Relaxed structures from a DFT study of the aqueous cleavage of the Si-N bond of Si(OH)2-NH in the ring Si(OH)2NH(SiH2NH)3 (a cluster model of silicon nitride) by acid hydrolysis with H3O⁺; 3 further explicit waters

They can include metastable forms and fragments. Learned potentials proposed many of the starting structures.

The reactants' complex (21 H, 4 N, 6 O and 4 Si atoms, charge +1, singlet), relaxed in B3LYP-D4 in a continuum of water:
35
pbc="F F F"
O -2.067 1.132 0.695
Si -1.075 -0.123 0.446
O -0.931 -0.62 -1.088
N -1.459 -1.452 1.419
Si -1.767 -3.11 0.97
N -0.367 -3.804 0.242
Si 1.261 -3.6 0.773
N 1.952 -2.027 0.481
Si 1.899 -0.659 1.484
N 0.59 0.512 0.921
O 0.661 4.238 -0.233
O -0.615 1.456 -2.763
O 1.657 1.895 -1.295
O -1.723 3.195 -0.962
H -1.989 1.946 0.122
H -0.835 0.064 -1.803
H -1.688 -1.233 2.391
H -2.873 -3.249 -0.006
H -2.136 -3.763 2.248
H -0.501 -4.228 -0.678
H 1.278 -3.76 2.245
H 2.1 -4.597 0.076
H 2.361 -1.89 -0.448
H 1.513 -1.028 2.855
H 3.12 0.164 1.413
H 0.474 1.236 1.647
H 0.793 4.231 0.728
H 1.165 3.459 -0.566
H -2.425 3.855 -1.074
H -0.852 1.482 -3.703
H -1.132 2.169 -2.315
H 1.004 1.717 -2.011
H 0.989 1.038 0.099
H 2.53 1.665 -1.647
H -0.912 3.689 -0.664

The products' complex (21 H, 4 N, 6 O and 4 Si atoms, charge +1, singlet), relaxed in B3LYP-D4 in a continuum of water:
35
pbc="F F F"
O 0.69 0.294 -1.877
Si 0.761 1.71 -1.078
O -0.701 1.907 -0.32
N 2.09 1.604 -0.014
Si 3.14 0.309 0.453
N 2.272 -0.745 1.53
Si 1.075 -0.212 2.674
N -0.532 -0.096 2.026
Si -1.78 -1.246 2.03
N -1.925 -1.943 0.338
O -1.393 -0.269 -3.403
O 0.873 3.04 -2.035
O -2.809 0.317 -1.14
O 0.715 -2.213 -0.606
H -0.064 0.12 -2.516
H -0.95 2.794 -0.018
H 2.34 2.497 0.418
H 3.591 -0.496 -0.705
H 4.314 0.945 1.098
H 2.749 -1.615 1.78
H 1.038 -1.213 3.761
H 1.431 1.135 3.174
H -0.707 0.74 1.455
H -1.441 -2.384 2.902
H -3.122 -0.691 2.282
H -2.338 -1.226 -0.301
H -0.974 -2.176 -0.05
H -1.553 0.353 -4.13
H -2.077 -0.062 -2.722
H -2.513 -2.785 0.282
H 1.725 3.238 -2.453
H -3.69 0.704 -1.028
H -2.166 0.988 -0.813
H 1.223 -1.915 0.176
H 0.708 -1.408 -1.168

An intermediate (21 H, 4 N, 6 O and 4 Si atoms, charge +1, singlet), relaxed in B3LYP-D4 in a continuum of water:
35
pbc="F F F"
O 0.409 2.494 1.168
Si -0.066 0.965 0.749
O -0.866 1.596 -0.818
N 1.073 -0.015 -0.137
Si 0.729 -1.158 -1.398
N -0.694 -2.094 -1.028
Si -1.125 -2.82 0.502
N 0.037 -2.453 1.73
Si 0.046 -1.325 3.014
N 0.599 0.333 2.483
O 2.832 1.862 -1.535
O -1.523 0.333 1.232
O -2.679 -0.046 -1.73
O 0.536 2.888 -2.541
H 0.191 3.21 0.553
H -0.332 2.117 -1.518
H 1.829 -0.38 0.446
H 0.471 -0.489 -2.692
H 1.951 -1.991 -1.517
H -0.994 -2.668 -1.825
H -1.174 -4.288 0.296
H -2.446 -2.352 0.97
H 0.903 -2.995 1.66
H -1.278 -1.121 3.619
H 1.052 -1.753 4.008
H 0.28 1.014 3.186
H 3.303 2.418 -0.895
H 2.302 1.235 -0.989
H 0.465 3.848 -2.424
H -1.587 1.053 -1.269
H -2.31 0.428 0.677
H -2.849 -0.033 -2.685
H 1.624 0.404 2.517
H -2.163 -0.868 -1.564
H 1.453 2.648 -2.244

An intermediate (21 H, 4 N, 6 O and 4 Si atoms, charge +1, singlet), relaxed in B3LYP-D4 in a continuum of water:
35
pbc="F F F"
O -2.768 1.105 -1.391
Si -1.425 0.294 -0.822
O 0.053 0.525 -1.545
N -1.554 -0.422 0.777
Si -0.94 -1.904 1.337
N 0.899 -1.76 1.436
Si 1.59 -0.307 2.329
N 1.372 1.12 1.424
Si 0.101 2.281 1.521
N -1.1 2.157 0.196
O -1.64 -1.183 -1.695
O 0.081 -3.125 -2.502
O 1.863 -1.51 -1.137
O 1.533 2.787 -1.191
H -3.275 0.602 -2.046
H 0.554 1.364 -1.426
H -1.947 0.16 1.516
H -1.148 -3.061 0.453
H -1.36 -2.149 2.728
H 1.285 -2.622 1.852
H 0.824 -0.254 3.585
H 3.014 -0.641 2.498
H 2.083 1.306 0.713
H -0.657 1.977 2.751
H 0.633 3.655 1.527
H -0.923 2.852 -0.537
H -2.026 2.407 0.561
H -2.447 -1.666 -1.465
H -0.567 -2.412 -2.265
H 0.153 -3.091 -3.468
H 1.41 -2.213 -1.658
H 1.3 -1.743 0.445
H 1.316 -0.715 -1.343
H 2.455 2.627 -1.446
H 1.26 3.559 -1.712

An intermediate (21 H, 4 N, 6 O and 4 Si atoms, charge +1, singlet), relaxed in B3LYP-D4 in a continuum of water:
35
pbc="F F F"
O -0.574 0.031 -0.75
Si 0.163 -1.132 0.154
O -0.038 -2.728 -0.261
N -1.398 -1.092 1.323
Si -2.052 0.554 1.73
N -0.845 1.711 2.08
Si 0.113 2.729 1.058
N 1.663 2.02 0.771
Si 2.364 0.599 1.463
N 1.273 -0.739 1.414
O -3.463 -2.534 -0.122
O 0.488 1.551 -2.81
O 1.124 -0.986 -3.601
O 1.66 -1.089 -1.072
H -0.109 0.54 -1.448
H -0.81 -3.194 0.089
H -1.211 -1.621 2.184
H -2.86 0.339 2.95
H -2.89 0.936 0.584
H -0.621 1.783 3.076
H 0.273 4.04 1.742
H -0.624 2.954 -0.206
H 2.296 2.57 0.187
H 2.699 0.749 2.905
H 3.625 0.373 0.716
H 0.987 -1.037 2.346
H -3.571 -3.459 0.15
H -3.216 -2.586 -1.059
H -2.167 -1.617 0.854
H 1.234 2.121 -2.565
H -0.176 2.149 -3.187
H 0.909 -0.025 -3.569
H 1.897 -1.063 -4.182
H 2.371 -1.718 -0.87
H 1.486 -1.131 -2.075
